Relaxed structures from a DFT study of the reaction Si-N + NH3 → Si-NH2 + H-N of one molecule with one Si-N bond in amorphous Si2N2O

They can include metastable forms, forms that only their symmetry keeps from distorting, and reference structures, such as a clean host or a free molecule. Many lattices were held, and may come from another functional. Learned potentials proposed many of the starting structures, and made any amorphous part.

A cell of the film with the gas or its products, at a minimum along the reaction's path (3 H, 45 N, 22 O and 44 Si atoms), relaxed in r2SCAN+rVV10:
114
Lattice="11.2643 -0.0167 0.0338 -0.0167 10.9049 0.0564 0.0338 0.0564 10.6655" pbc="T T T"
N 0.915 2.714 0.158
Si 5.978 7.434 0.151
N 2.296 8.066 0.275
Si 0.848 8.993 0.312
Si 8.718 5.937 0.414
O 1.591 5.388 0.513
Si 0.232 1.153 0.592
N 7.023 6.246 0.817
N 3.415 3.342 0.913
N 6.428 10.694 0.957
Si 1.768 3.863 1.071
Si 4.897 9.838 1.07
N 1.134 10.555 1.067
Si 6.471 4.697 1.183
Si 1.775 6.807 1.301
O 5.245 8.256 1.37
N 0.254 7.722 1.549
O 5.624 2.28 1.582
N 9.561 5.698 1.881
Si 6.637 1.059 2.041
O 10.634 1.194 1.981
O 7.609 3.942 1.999
O 5.073 4.859 2.11
N 3.897 10.642 2.15
O 8.17 1.546 2.151
Si 4.42 3.129 2.23
Si 2.216 10.456 2.459
O 1.322 3.987 2.666
N 2.812 6.495 2.678
Si 10.404 6.976 2.701
Si 9.388 0.753 2.882
Si 8.745 4.594 2.938
O 8.763 10.147 2.879
Si 4.359 5.996 3.256
O 2.077 9.029 3.288
O 9.099 7.723 3.367
O 2.308 0.698 3.55
N 5.961 0.742 3.501
N 10 3.663 3.507
Si 4.088 0.713 3.622
N 4.065 2.546 3.733
Si 0.255 4.45 3.833
Si 2.911 7.784 3.878
N 4.646 7.524 3.978
Si 8.389 9.026 4.003
O 7.794 5.145 4.143
N 0.021 6.231 4.056
N 9.824 1.049 4.522
N 4.862 5.01 4.528
N 6.75 9.172 4.62
Si 10.113 2.686 4.903
Si 6.198 10.81 4.962
Si 4.613 3.417 5.084
Si 6.496 5.079 5.119
N 4.434 10.855 5.203
N 0.34 3.517 5.338
Si 5.715 7.97 5.276
N 2.298 7.319 5.416
N 9.215 9.461 5.373
Si 0.637 6.915 5.612
N 6.239 3.429 5.73
Si 9.085 0.182 5.871
N 6.689 6.634 5.905
N 7.36 0.696 6.02
N 8.957 2.869 6.092
O 3.546 3.258 6.285
Si 7.36 2.386 6.497
N 4.569 8.527 6.501
Si 3.751 10.096 6.536
O 0.606 5.72 6.69
N 0.066 8.213 6.653
Si 3.339 7.34 6.817
Si 9.776 8.886 6.828
O 2.101 10.014 6.777
Si 0.549 4.135 6.953
O 8.883 5.335 7.128
N 3.909 5.828 7.258
Si 7.718 6.49 7.302
H 1.395 0.957 7.441
N 9.947 10.591 7.389
Si 9.134 3.743 7.532
Si 3.266 4.221 7.585
O 4.246 0.174 7.677
N 8.6 7.952 7.74
Si 1.222 8.935 7.766
N 10.665 3.458 8.112
N 1.743 3.79 8.093
H 2.678 1.612 8.168
N 7.672 3.042 8.154
N 2.573 7.993 8.243
N 1.724 1.299 8.355
N 6.678 5.719 8.469
Si 4.951 5.74 8.648
H 1.78 0.46 8.943
N 4.327 4.13 8.877
O 6.528 0.182 8.966
Si 4.901 0.197 9.128
Si 0.582 2.641 9.089
Si 10.3 10.66 9.073
Si 7.227 4.252 9.255
N 0.366 9.448 9.253
Si 8.565 8.336 9.421
N 10.803 1.186 9.736
Si 3.484 8.227 9.707
O 4.449 1.604 9.797
N 4.668 6.957 9.835
N 8.966 9.969 9.889
N 6.987 8.559 9.981
O 8.624 4.692 10.068
N 4.275 9.779 10.088
Si 4.561 3.16 10.215
Si 7.283 10.249 10.201
O 9.392 7.22 10.259
N 6.118 3.881 10.481

A cell of the film with the gas or its products, at a minimum along the reaction's path (3 H, 45 N, 22 O and 44 Si atoms), relaxed in r2SCAN+rVV10:
114
Lattice="11.2643 -0.0167 0.0338 -0.0167 10.9049 0.0564 0.0338 0.0564 10.6655" pbc="T T T"
N 0.775 2.645 0.22
Si 5.969 7.382 0.168
N 2.3 8.021 0.276
Si 0.851 8.946 0.32
Si 8.714 5.881 0.438
O 1.547 5.34 0.506
Si 0.189 1.056 0.723
N 3.365 3.29 0.807
N 7.021 6.203 0.842
Si 1.714 3.806 1.044
N 6.433 10.638 0.964
Si 4.896 9.798 1.072
N 1.121 10.492 1.111
Si 6.451 4.656 1.191
Si 1.766 6.756 1.294
O 5.233 8.21 1.378
O 5.628 2.24 1.529
N 0.252 7.682 1.543
N 9.566 5.655 1.893
Si 6.647 1.034 2.017
O 5 4.828 2.021
O 10.68 1.128 2.143
O 8.191 1.515 2.122
Si 4.388 3.082 2.117
O 7.556 3.921 2.077
N 3.896 10.591 2.16
Si 2.219 10.4 2.494
O 1.323 3.947 2.656
N 2.809 6.451 2.676
Si 10.404 6.946 2.704
Si 9.36 0.723 2.94
O 8.733 10.127 2.911
Si 8.758 4.557 2.954
Si 4.377 5.972 3.218
O 2.071 8.983 3.339
O 9.113 7.714 3.372
O 2.313 0.672 3.548
N 5.978 0.741 3.487
N 10.009 3.613 3.516
Si 4.095 0.705 3.599
N 4.071 2.533 3.641
Si 0.261 4.424 3.826
Si 2.892 7.715 3.901
N 0.032 6.211 4.04
N 4.629 7.484 3.997
Si 8.382 8.998 4.029
O 7.901 5.179 4.183
N 4.982 4.977 4.434
N 9.801 1.019 4.572
N 6.735 9.164 4.617
Si 10.141 2.651 4.925
Si 4.737 3.374 4.955
Si 6.197 10.813 4.957
Si 6.57 5.087 5.101
N 4.44 10.904 5.199
N 0.361 3.503 5.342
Si 5.709 7.963 5.279
N 2.285 7.226 5.446
N 9.192 9.439 5.408
Si 0.597 6.916 5.626
N 6.334 3.416 5.674
Si 9.065 0.159 5.917
N 6.721 6.637 5.906
N 7.351 0.685 6.035
N 9.024 2.817 6.155
O 3.679 3.257 6.16
Si 7.399 2.371 6.506
N 4.558 8.576 6.467
Si 3.754 10.146 6.529
N 0.095 8.265 6.639
O 0.294 5.755 6.691
Si 3.37 7.374 6.81
O 2.117 10.046 6.802
Si 0.547 4.189 6.93
Si 9.786 8.874 6.851
O 8.892 5.288 7.134
N 4.128 5.923 7.161
Si 3.488 4.34 7.35
Si 7.754 6.467 7.296
H 1.451 1.266 7.446
N 9.915 10.571 7.441
Si 9.173 3.721 7.572
O 4.265 0.186 7.678
N 8.631 7.91 7.745
N 1.929 4.158 7.843
Si 1.246 8.968 7.772
N 7.699 3.02 8.173
H 2.027 3.151 8.156
N 10.738 3.449 8.167
N 2.581 7.975 8.237
N 1.527 1.613 8.4
N 6.748 5.726 8.502
Si 5.029 5.756 8.633
N 4.412 4.121 8.74
H 2.131 0.997 8.936
O 6.545 0.122 8.972
Si 4.913 0.175 9.122
Si 10.269 10.556 9.125
Si 0.22 2.375 9.256
Si 7.239 4.227 9.269
N 0.371 9.422 9.274
Si 8.545 8.249 9.428
Si 3.488 8.2 9.708
O 4.498 1.587 9.786
N 4.662 6.913 9.844
N 10.565 1.061 9.947
N 8.95 9.851 9.921
N 6.963 8.489 9.971
Si 4.544 3.16 10.107
O 8.628 4.612 10.122
N 4.279 9.752 10.088
Si 7.277 10.174 10.208
O 9.386 7.137 10.251
N 6.092 3.881 10.464

A cell of the film after the reaction (3 H, 45 N, 22 O and 44 Si atoms), relaxed in r2SCAN+rVV10:
114
Lattice="11.2643 -0.0167 0.0338 -0.0167 10.9049 0.0564 0.0338 0.0564 10.6655" pbc="T T T"
N 0.802 2.691 0.189
Si 5.985 7.403 0.179
N 2.313 8.035 0.281
Si 0.862 8.96 0.314
Si 8.716 5.891 0.442
O 1.59 5.355 0.479
Si 0.231 1.091 0.668
N 7.025 6.213 0.85
N 3.378 3.297 0.859
Si 1.727 3.819 1.05
N 6.437 10.664 0.953
Si 4.903 9.815 1.069
N 1.132 10.503 1.106
Si 6.458 4.665 1.2
Si 1.78 6.77 1.295
O 5.251 8.233 1.387
N 0.259 7.686 1.531
O 5.628 2.258 1.562
N 9.568 5.657 1.898
Si 6.65 1.042 2.023
O 10.666 1.155 2.066
O 8.189 1.528 2.13
O 7.576 3.924 2.061
O 5.026 4.831 2.068
Si 4.396 3.09 2.172
N 3.899 10.596 2.161
Si 2.222 10.402 2.491
O 1.316 3.976 2.651
N 2.811 6.451 2.68
Si 10.407 6.955 2.691
Si 9.38 0.735 2.913
O 8.747 10.138 2.897
Si 8.753 4.563 2.965
Si 4.369 5.962 3.247
O 2.076 8.982 3.342
O 9.108 7.717 3.35
N 5.977 0.734 3.488
N 10.009 3.634 3.543
O 2.316 0.666 3.555
Si 4.097 0.695 3.608
N 4.064 2.527 3.69
Si 0.261 4.445 3.826
Si 2.891 7.713 3.909
N 0.039 6.231 4.022
N 4.63 7.479 4.006
Si 8.387 9.005 4.011
O 7.854 5.144 4.189
N 9.823 1.025 4.549
N 4.931 4.968 4.489
N 6.741 9.159 4.61
Si 10.155 2.651 4.935
Si 4.679 3.371 5.025
Si 6.205 10.808 4.955
Si 6.536 5.072 5.132
N 4.45 10.889 5.203
N 0.391 3.509 5.34
Si 5.717 7.961 5.283
N 9.202 9.435 5.388
N 2.286 7.203 5.455
Si 0.584 6.928 5.612
N 6.286 3.406 5.733
Si 9.084 0.158 5.895
N 6.712 6.632 5.915
N 7.366 0.682 6.023
N 9.031 2.805 6.168
O 3.585 3.263 6.225
Si 7.398 2.361 6.52
N 4.568 8.565 6.479
Si 3.767 10.135 6.535
O 0.167 5.773 6.647
N 0.099 8.273 6.628
Si 3.381 7.357 6.816
Si 9.783 8.873 6.84
O 2.143 10.003 6.801
Si 0.491 4.219 6.909
O 8.853 5.273 7.122
N 4.14 5.908 7.185
Si 7.744 6.467 7.305
Si 3.453 4.343 7.423
N 9.909 10.561 7.42
H 2.162 1.953 7.522
Si 9.166 3.72 7.587
O 4.265 0.2 7.673
N 8.636 7.907 7.749
Si 1.255 8.947 7.763
N 1.862 4.324 7.88
N 1.513 1.608 8.213
N 7.698 3.01 8.189
N 10.732 3.526 8.187
N 2.578 7.938 8.248
H 1.75 0.659 8.466
N 6.743 5.718 8.515
H 1.671 5.004 8.623
Si 5.031 5.761 8.661
N 4.354 4.151 8.818
O 6.542 0.126 8.958
Si 4.907 0.189 9.121
Si 10.298 10.572 9.089
Si 0.357 2.418 9.161
Si 7.242 4.224 9.283
N 0.384 9.412 9.259
Si 8.565 8.273 9.432
Si 3.498 8.209 9.712
N 10.709 1.076 9.847
O 4.519 1.597 9.801
N 4.676 6.932 9.859
N 8.97 9.889 9.91
N 6.986 8.507 9.984
O 8.631 4.624 10.124
N 4.285 9.76 10.084
Si 4.539 3.157 10.156
Si 7.288 10.198 10.198
O 9.393 7.152 10.263
N 6.093 3.884 10.478

A cell of the film with the gas or its products, at a minimum along the reaction's path (3 H, 45 N, 22 O and 44 Si atoms), relaxed in r2SCAN+rVV10:
114
Lattice="11.2643 -0.0167 0.0338 -0.0167 10.9049 0.0564 0.0338 0.0564 10.6655" pbc="T T T"
Si 6.003 7.483 0.112
N 0.915 2.817 0.253
N 2.383 8.114 0.314
Si 0.917 9.01 0.353
Si 8.764 6.024 0.475
Si 0.364 1.171 0.605
O 1.7 5.419 0.567
N 7.032 6.279 0.788
N 3.475 3.36 0.991
N 6.464 10.742 1.012
Si 4.915 9.901 1.071
N 1.208 10.578 1.11
Si 1.849 3.905 1.154
Si 6.517 4.731 1.218
Si 1.887 6.851 1.336
O 5.234 8.292 1.339
N 0.377 7.723 1.591
O 5.7 2.34 1.669
O 10.62 1.184 1.898
H 7.889 8.211 1.89
O 7.689 4.028 2.039
N 9.553 5.863 1.997
Si 6.677 1.087 2.129
O 8.2 1.6 2.221
O 5.138 4.907 2.17
N 3.951 10.676 2.199
Si 4.485 3.175 2.306
Si 2.274 10.494 2.507
O 1.422 3.985 2.741
N 2.896 6.551 2.727
H 6.459 8.281 2.697
Si 10.606 7.014 2.821
N 7.452 8.046 2.797
Si 9.428 0.773 2.903
O 8.797 10.184 2.929
Si 8.808 4.67 3.005
H 7.528 7.046 2.98
Si 4.422 6.057 3.325
O 2.131 9.078 3.346
N 10.06 3.715 3.542
O 2.351 0.761 3.569
N 5.995 0.761 3.586
Si 4.13 0.756 3.689
O 9.67 7.924 3.724
N 4.123 2.596 3.802
Si 0.351 4.428 3.899
Si 2.971 7.842 3.938
N 4.72 7.6 4.04
Si 8.414 9.006 4.029
N 0.194 6.161 4.124
O 7.826 5.26 4.182
N 9.845 1.092 4.548
N 4.911 5.071 4.592
Si 10.144 2.711 4.933
N 6.767 9.29 4.896
Si 4.682 3.47 5.141
Si 6.212 10.887 5.099
Si 6.537 5.164 5.194
N 4.428 10.921 5.282
N 0.393 3.469 5.377
Si 5.723 8.08 5.411
N 9.174 9.523 5.446
N 2.354 7.365 5.462
Si 0.728 6.871 5.685
N 6.307 3.515 5.794
Si 9.109 0.221 5.917
N 6.704 6.714 5.979
N 7.408 0.811 6.105
N 9.029 2.969 6.144
O 3.615 3.271 6.325
Si 7.433 2.476 6.561
N 4.543 8.576 6.604
Si 3.714 10.171 6.61
O 0.879 5.63 6.744
N 0.086 8.155 6.711
Si 9.818 8.913 6.84
Si 3.346 7.349 6.885
O 2.08 10.061 6.862
Si 0.632 4.048 6.978
O 8.912 5.453 7.135
N 3.867 5.802 7.326
Si 7.735 6.584 7.37
N 10.035 10.616 7.404
Si 9.179 3.883 7.56
O 4.225 0.268 7.723
Si 3.294 4.13 7.665
N 8.639 8.022 7.816
Si 1.233 8.963 7.816
N 1.794 3.431 8.1
N 7.754 3.135 8.208
N 10.692 3.671 8.217
N 2.564 7.999 8.297
N 6.694 5.758 8.511
Si 4.955 5.754 8.673
O 6.539 0.252 9.001
N 4.324 4.157 8.976
Si 4.901 0.264 9.15
Si 10.422 10.699 9.061
Si 0.529 2.822 9.213
Si 7.284 4.321 9.314
N 0.377 9.429 9.318
Si 8.646 8.449 9.478
N 11.13 1.209 9.631
Si 3.519 8.285 9.712
N 4.706 7.016 9.812
O 4.496 1.628 9.908
N 9.027 10.113 9.918
O 8.689 4.786 10.118
N 7.068 8.645 10.059
N 4.318 9.825 10.098
Si 7.324 10.353 10.232
Si 4.613 3.176 10.293
O 9.44 7.337 10.365
N 6.178 3.897 10.525

A cell of the film with the gas or its products, at a minimum along the reaction's path (3 H, 45 N, 22 O and 44 Si atoms), relaxed in r2SCAN+rVV10:
114
Lattice="11.2643 -0.0167 0.0338 -0.0167 10.9049 0.0564 0.0338 0.0564 10.6655" pbc="T T T"
N 1.013 2.78 0.115
Si 6.005 7.486 0.123
N 2.41 8.146 0.273
Si 0.891 8.965 0.283
Si 0.385 1.177 0.505
O 1.815 5.38 0.481
Si 8.742 6.076 0.475
N 7.028 6.285 0.806
N 3.529 3.309 0.957
Si 4.891 9.871 1.044
N 6.446 10.717 0.987
Si 1.911 3.857 1.058
N 1.121 10.543 1.061
Si 6.537 4.725 1.211
Si 1.965 6.823 1.235
N 0.419 7.614 1.445
O 5.245 8.284 1.351
O 5.76 2.312 1.706
O 10.696 1.443 1.815
N 9.559 5.865 1.982
Si 6.663 1.01 2.149
O 7.691 4.016 2.059
O 5.144 4.892 2.141
N 3.894 10.657 2.145
O 8.195 1.481 2.269
Si 4.523 3.153 2.282
Si 2.216 10.465 2.443
O 1.432 3.895 2.63
O 9.403 10.169 2.634
N 2.929 6.554 2.664
Si 10.758 6.88 2.708
H 6.816 8.681 2.725
Si 9.581 0.85 2.808
Si 8.813 4.684 3.004
N 7.67 8.215 3.003
Si 4.449 6.081 3.287
H 7.473 7.281 3.339
O 2.079 9.055 3.3
O 2.279 0.753 3.486
N 10.055 3.687 3.504
N 5.946 0.6 3.578
Si 4.051 0.722 3.648
O 10.185 7.955 3.742
Si 8.989 9 3.663
N 4.131 2.562 3.769
Si 0.392 4.315 3.814
Si 2.934 7.827 3.901
N 0.274 6.024 4.02
N 4.683 7.62 4.062
O 7.862 5.279 4.205
N 9.86 1.091 4.498
N 4.917 5.066 4.543
Si 10.14 2.709 4.906
Si 6.082 0.043 5.147
Si 4.692 3.461 5.094
N 4.296 0.056 5.228
Si 6.534 5.17 5.168
N 0.425 3.397 5.313
N 9.054 9.52 5.287
N 2.283 7.317 5.401
Si 5.552 8.014 5.532
N 6.487 9.369 5.505
Si 0.666 6.816 5.582
H 7.479 9.205 5.63
Si 9.06 0.241 5.819
N 6.31 3.529 5.765
N 6.636 6.696 5.993
N 7.396 0.879 6.052
N 9.039 2.998 6.111
O 3.642 3.244 6.284
Si 7.445 2.517 6.541
N 11.271 8.104 6.637
N 4.329 8.519 6.643
Si 3.602 10.147 6.605
O 0.827 5.606 6.674
Si 9.754 8.897 6.723
Si 0.645 4.016 6.901
Si 3.191 7.273 6.88
O 1.976 10.033 6.885
O 8.902 5.474 7.117
N 3.83 5.769 7.306
N 9.963 10.581 7.298
Si 7.701 6.579 7.357
Si 9.193 3.907 7.533
Si 3.313 4.089 7.627
O 4.175 0.236 7.701
N 8.591 8.043 7.741
Si 1.138 8.894 7.782
N 1.808 3.396 8.013
N 7.775 3.157 8.187
N 10.711 3.666 8.156
N 2.427 7.897 8.305
N 6.683 5.751 8.506
Si 4.94 5.745 8.654
N 4.343 4.128 8.942
O 6.522 0.244 8.957
Si 10.373 10.686 8.979
Si 4.889 0.241 9.109
Si 0.554 2.795 9.117
Si 7.3 4.329 9.312
N 0.302 9.393 9.261
Si 8.613 8.455 9.421
N 11.118 1.192 9.538
Si 3.508 8.269 9.645
N 4.697 7.006 9.795
N 8.986 10.123 9.843
O 4.508 1.607 9.874
N 7.035 8.633 9.997
O 8.688 4.812 10.126
N 4.317 9.803 10.053
Si 7.293 10.335 10.195
Si 4.647 3.151 10.256
O 9.42 7.344 10.297
N 6.202 3.874 10.521

A cell of the film after the reaction (3 H, 45 N, 22 O and 44 Si atoms), relaxed in r2SCAN+rVV10:
114
Lattice="11.2643 -0.0167 0.0338 -0.0167 10.9049 0.0564 0.0338 0.0564 10.6655" pbc="T T T"
N 1.013 2.774 0.125
Si 6.01 7.481 0.11
N 2.419 8.139 0.273
Si 0.901 8.957 0.28
Si 0.39 1.166 0.509
O 1.824 5.375 0.479
Si 8.765 6.05 0.457
N 7.053 6.296 0.814
N 3.536 3.306 0.956
Si 4.904 9.858 1.047
N 6.45 10.717 0.981
Si 1.918 3.853 1.062
N 1.132 10.533 1.059
Si 6.545 4.732 1.218
Si 1.974 6.816 1.236
O 5.259 8.268 1.347
N 0.428 7.605 1.442
O 5.766 2.311 1.707
O 10.694 1.409 1.816
N 9.552 5.869 1.983
Si 6.668 1.007 2.147
O 7.692 4.026 2.073
O 5.145 4.904 2.131
N 3.904 10.638 2.15
O 8.199 1.484 2.266
Si 4.53 3.156 2.282
Si 2.223 10.455 2.443
H 7.618 7.499 2.462
O 1.444 3.903 2.635
N 2.932 6.553 2.668
Si 10.761 6.88 2.704
O 9.358 10.147 2.652
Si 9.573 0.826 2.809
Si 8.817 4.685 3.022
H 6.664 8.689 3.079
N 7.528 8.177 3.213
Si 4.46 6.093 3.287
O 2.072 9.052 3.31
O 2.287 0.754 3.476
N 10.069 3.683 3.494
N 5.952 0.592 3.576
Si 4.056 0.719 3.646
O 10.138 7.952 3.696
Si 8.927 8.98 3.69
N 4.14 2.563 3.769
Si 0.397 4.317 3.817
Si 2.929 7.823 3.909
N 0.267 6.03 4.025
N 4.675 7.628 4.069
O 7.898 5.233 4.253
N 9.861 1.085 4.496
N 4.934 5.069 4.533
Si 10.144 2.705 4.898
Si 4.696 3.468 5.093
Si 6.084 0.049 5.153
N 4.298 0.063 5.232
Si 6.548 5.173 5.17
N 0.428 3.396 5.313
N 9.046 9.517 5.297
N 2.283 7.308 5.408
Si 5.563 8.006 5.531
N 6.484 9.374 5.514
Si 0.668 6.809 5.591
H 7.464 9.208 5.699
Si 9.063 0.241 5.821
N 6.304 3.531 5.779
N 6.628 6.686 6.016
N 7.399 0.88 6.054
N 9.043 2.994 6.108
O 3.63 3.255 6.271
Si 7.445 2.518 6.538
N 0.008 8.117 6.603
N 4.334 8.516 6.643
Si 3.608 10.143 6.605
O 0.826 5.598 6.681
Si 9.756 8.893 6.725
Si 0.651 4.007 6.904
Si 3.198 7.27 6.881
O 1.981 10.029 6.882
O 8.911 5.469 7.132
N 3.835 5.765 7.31
N 9.968 10.576 7.299
Si 7.706 6.571 7.363
Si 9.2 3.897 7.532
Si 3.318 4.085 7.627
O 4.173 0.231 7.708
N 8.596 8.037 7.743
Si 1.145 8.89 7.779
N 1.814 3.391 8.02
N 7.781 3.147 8.187
N 10.717 3.653 8.157
N 2.432 7.894 8.305
N 6.696 5.747 8.522
Si 4.95 5.736 8.651
N 4.358 4.116 8.936
O 6.531 0.232 8.95
Si 10.381 10.681 8.979
Si 4.898 0.234 9.111
Si 0.56 2.788 9.122
Si 7.306 4.315 9.312
N 0.309 9.386 9.26
Si 8.626 8.45 9.42
N 11.129 1.184 9.54
Si 3.515 8.265 9.644
N 4.703 6.999 9.789
N 8.997 10.117 9.846
O 4.527 1.601 9.879
N 7.05 8.628 10.001
O 8.7 4.788 10.124
N 4.329 9.794 10.055
Si 7.302 10.332 10.194
Si 4.657 3.147 10.258
O 9.433 7.33 10.29
N 6.209 3.881 10.528

A cell of the film with the gas or its products, at a minimum along the reaction's path (3 H, 45 N, 22 O and 44 Si atoms), relaxed in r2SCAN+rVV10:
114
Lattice="10.8818 0.0427 0.0285 0.0427 10.5321 -0.1121 0.0285 -0.1121 10.9284" pbc="T T T"
Si 2.855 0.147 0.114
Si 0.662 2.401 0.335
N 9.252 5.292 0.294
Si 8.888 3.591 0.621
Si 7.492 10.52 0.598
Si 2.267 5.022 0.695
Si 5.176 6.086 0.767
H 5.663 1.905 1.123
N 6.844 6.432 1.312
N 3.899 5.051 1.414
N 4.689 7.661 1.355
O 6.785 9.355 1.418
N 9.388 7.891 1.475
Si 8.555 6.302 1.555
N 1.888 7.983 1.616
N 3.48 0.01 1.675
O 8.127 0.998 1.715
H 5.842 3.434 1.71
Si 3.443 8.75 1.821
O 1.278 5.429 1.927
Si 6.266 7.926 1.95
N 5.874 2.446 1.967
N 0.728 2.5 1.955
N 8.807 3.223 2.333
H 5.105 2.28 2.623
Si 1.438 6.813 2.769
Si 7.541 2.042 2.872
O 0.101 9.727 2.95
Si 10.424 2.923 3.039
Si 10.021 8.467 3.031
O 8.756 5.868 3.148
Si 3.771 5.248 3.174
Si 3.365 0.268 3.407
N 3.689 9.137 3.51
N 6.56 7.95 3.613
N 2.844 6.602 3.704
N 10.914 7.155 3.739
N 5.345 5.353 3.805
N 6.986 0.469 3.871
O 1.92 0.754 3.876
N 2.898 3.999 3.892
O 10.274 1.633 4.116
N 10.817 4.285 4.122
O 8.889 8.964 4.071
Si 0.403 0.323 4.199
Si 7.336 9.384 4.192
N 6.812 2.861 4.304
Si 9.952 5.768 4.282
N 4.327 1.397 4.355
Si 3.443 7.892 4.614
Si 6.044 6.697 4.707
Si 6.016 1.44 4.835
Si 1.445 4.228 4.908
Si 6.055 4.241 4.923
Si 3.507 2.821 4.963
N 4.798 7.417 5.578
N 6.908 5.529 5.679
O 6.855 9.295 5.734
N 1.996 2.841 5.757
N 0.486 10.29 5.76
N 4.828 3.482 5.97
O 1.268 5.473 6.015
N 2.658 8.423 6.012
N 9.531 5.886 6.054
O 9.15 1.152 6.463
O 8.109 3.478 6.609
N 6.315 1.285 6.675
Si 1.288 9.057 6.694
Si 8.147 5.118 6.772
Si 0.088 6.158 6.949
Si 4.087 8.153 6.918
Si 6.36 10.048 7.043
Si 10.614 0.805 7.088
Si 7.968 1.995 7.137
O 0.349 7.767 7.099
Si 5.033 2.515 7.37
Si 2.052 2.678 7.411
N 4.736 9.692 7.425
N 3.515 1.73 7.624
O 0.6 1.999 7.724
O 6.541 7.122 7.913
N 1.98 9.864 8.122
O 2.212 4.12 8.15
N 7.572 9.598 8.156
Si 3.482 0.141 8.315
O 3.945 7.235 8.272
N 10.33 10.44 8.399
N 8.009 5.071 8.557
N 10.789 5.515 8.623
N 8.1 1.59 8.781
N 5.85 3.058 8.766
Si 7.406 8.109 8.944
Si 8.709 0.014 9.051
Si 5.331 7.003 9.058
Si 1.369 4.86 9.348
Si 0.777 10.073 9.388
Si 6.661 4.457 9.494
Si 9.284 5.744 9.533
N 8.803 7.409 9.656
Si 6.862 2.076 9.816
O 3.905 0.488 9.862
O 6.049 8.217 9.925
N 5.441 5.589 9.996
N 0.37 8.589 10.246
N 2.075 6.135 10.345
N 8.774 9.894 10.525
N 1.336 0.726 10.626
N 1.552 3.708 10.639
O 2.916 8.906 10.559
O 6.441 0.759 10.686
O 10.002 2.56 10.719
N 7.327 3.422 10.761
Si 1.743 7.755 10.84
Si 9.635 8.428 10.797

A cell of the film with the gas or its products, at a minimum along the reaction's path (3 H, 45 N, 22 O and 44 Si atoms), relaxed in r2SCAN+rVV10:
114
Lattice="10.8818 0.0427 0.0285 0.0427 10.5321 -0.1121 0.0285 -0.1121 10.9284" pbc="T T T"
Si 2.894 0.142 0.083
N 9.322 5.4 0.216
Si 0.709 2.421 0.279
Si 8.976 3.71 0.463
Si 2.267 5.056 0.668
Si 5.195 6.077 0.764
Si 7.443 0.111 0.851
H 5.574 2.494 0.988
N 6.871 6.436 1.28
N 3.879 5.082 1.399
N 4.713 7.653 1.386
Si 8.582 6.329 1.524
N 9.377 7.929 1.498
O 6.807 9.363 1.45
N 3.534 10.522 1.537
N 1.899 7.999 1.601
Si 3.461 8.747 1.825
N 0.73 2.506 1.899
N 5.843 2.751 1.922
O 1.267 5.449 1.899
Si 6.294 7.91 1.966
O 7.84 1.061 2.075
N 8.868 3.364 2.163
H 5.264 3.517 2.226
Si 7.399 2.562 2.596
Si 1.443 6.828 2.747
O 0.051 9.754 2.948
Si 10.433 2.945 2.979
H 6.254 0.008 3.086
O 8.774 5.88 3.114
Si 10.011 8.475 3.053
Si 3.743 5.237 3.157
Si 3.356 0.289 3.372
N 3.686 9.152 3.503
N 6.594 7.79 3.642
N 2.851 6.61 3.682
N 0.046 7.124 3.7
O 1.896 0.76 3.82
N 5.324 5.253 3.799
N 2.854 4.005 3.874
N 6.518 0.004 4.065
O 10.265 1.673 4.067
N 10.804 4.29 4.087
O 8.889 8.929 4.128
Si 0.382 0.358 4.179
N 4.274 1.412 4.341
N 6.877 2.759 4.265
Si 9.961 5.78 4.251
Si 7.32 9.118 4.401
Si 3.445 7.9 4.593
Si 5.998 6.584 4.71
Si 5.949 1.39 4.792
Si 3.478 2.819 4.926
Si 6.069 4.15 4.909
Si 1.421 4.227 4.892
N 4.788 7.384 5.562
N 1.981 2.845 5.747
N 6.893 5.456 5.67
N 0.488 10.32 5.743
N 4.841 3.425 5.933
O 1.256 5.487 5.978
N 9.525 5.903 6.01
N 2.661 8.426 5.991
O 7.055 9.073 5.98
O 9.145 1.128 6.437
N 6.334 1.244 6.637
O 8.133 3.471 6.604
Si 8.166 5.113 6.742
Si 1.293 9.078 6.657
Si 0.084 6.192 6.902
Si 4.084 8.138 6.897
O 0.332 7.801 7.041
Si 10.6 0.8 7.094
Si 7.974 1.981 7.114
Si 6.384 10.021 7.094
Si 5.038 2.491 7.352
Si 2.041 2.681 7.4
N 4.736 9.681 7.385
N 3.51 1.734 7.622
O 0.592 1.997 7.72
O 6.505 7.183 7.94
O 2.187 4.138 8.115
N 1.973 9.872 8.095
Si 3.486 0.135 8.288
O 3.913 7.227 8.252
N 7.497 9.692 8.342
N 10.307 10.448 8.421
N 8.024 5.172 8.505
N 10.794 5.59 8.584
N 5.873 3.082 8.723
N 8.126 1.633 8.764
Si 7.337 8.157 9.01
Si 5.284 7.015 9.069
Si 8.709 0.078 9.151
Si 1.366 4.9 9.316
Si 6.683 4.508 9.43
Si 0.785 10.087 9.375
Si 9.295 5.872 9.481
N 8.775 7.527 9.686
O 3.955 0.46 9.828
Si 6.899 2.136 9.8
N 5.436 5.59 9.981
O 5.968 8.219 9.973
N 2.069 6.166 10.32
N 0.359 8.626 10.262
O 2.917 8.908 10.512
N 1.383 0.748 10.584
O 10.064 2.609 10.625
N 7.425 3.512 10.648
N 1.576 3.74 10.602
N 8.831 10.062 10.688
O 6.51 0.876 10.759
Si 1.738 7.781 10.828
Si 9.626 8.525 10.85
